Relaxed surfaces of GaP (F-43m)

Miller indices refer to the conventional cell with roughly a = 5.4 Å. A slab's termination, or an adsorbate's site, needn't be the most stable one. Unless it was free, the lattice is the bulk crystal's, which may come from another functional.

A (110) slab (8 Ga and 8 P atoms), relaxed in r2SCAN+D3(BJ):
16
Lattice="3.8381 0 0 0 5.4279 0 0 0 27.3733" pbc="T T F"
P 1.919 1.439 6.761
Ga 0 0.309 7.375
Ga 1.919 2.635 8.807
P 0 3.994 8.902
P 1.919 1.307 10.784
Ga 0 5.369 10.835
Ga 1.919 2.651 12.71
P 0 4.007 12.742
P 1.919 1.293 14.631
Ga 0 5.365 14.663
Ga 1.919 2.655 16.539
P 0 4.021 16.59
P 1.919 1.281 18.471
Ga 0 5.349 18.567
Ga 1.919 3.023 19.998
P 0 4.153 20.612

A (110) slab (11 Ga and 11 P atoms), relaxed in r2SCAN+D3(BJ) with the first 6 atoms held:
22
Lattice="3.8381 0 0 0 5.4279 0 0 0 33.1304" pbc="T T F"
Ga 0 0 14.646
P 1.919 1.357 14.646
Ga 1.919 2.714 16.565
P 0 4.071 16.565
Ga 0 0 18.484
P 1.919 1.357 18.484
P 1.919 1.499 6.765
Ga 0 0.369 7.376
Ga 1.919 2.694 8.812
P 0 4.053 8.9
Ga 0 0 10.83
P 1.919 1.366 10.788
Ga 1.919 2.707 12.719
P 0 4.064 12.735
Ga 1.919 2.707 20.412
P 0 4.064 20.395
Ga 0 0 22.3
P 1.919 1.366 22.343
P 0 4.053 24.231
Ga 1.919 2.694 24.319
Ga 0 0.369 25.755
P 1.919 1.499 26.365
